Relaxed structures: Ni3Sn2 with Ag on 5 of 12 Ni sites

The cell and atoms relaxed within their starting symmetry. The learned potential PET-MAD chose the sites of any additives.

The crystal (Ag5Ni7Sn8), relaxed in r2SCAN:
20
Lattice="5.4184 0.0186 0.0171 0.0254 7.4964 -0.0038 0.0268 -0.0043 8.4967" pbc="T T T"
Ag 2.686 1.931 1.008
Sn 1.256 6.918 0.993
Ni 1.427 4.441 1.112
Sn 4.128 4.674 1.185
Ag 5.393 2.118 1.251
Sn 4.034 0.386 3.056
Ni 0.061 5.667 3.142
Ni 1.383 0.7 3.185
Ni 2.719 5.648 3.2
Sn 1.446 3.39 3.41
Sn 4.149 4.315 5.02
Sn 1.32 6.558 5.247
Ag 5.406 1.765 5.272
Ni 4.103 6.798 5.345
Ag 2.701 1.705 5.429
Sn 1.286 3.255 7.341
Ni 4.094 3.13 7.404
Ag 2.779 5.624 7.412
Ni 0.045 5.598 7.469
Sn 4.291 0.487 7.618
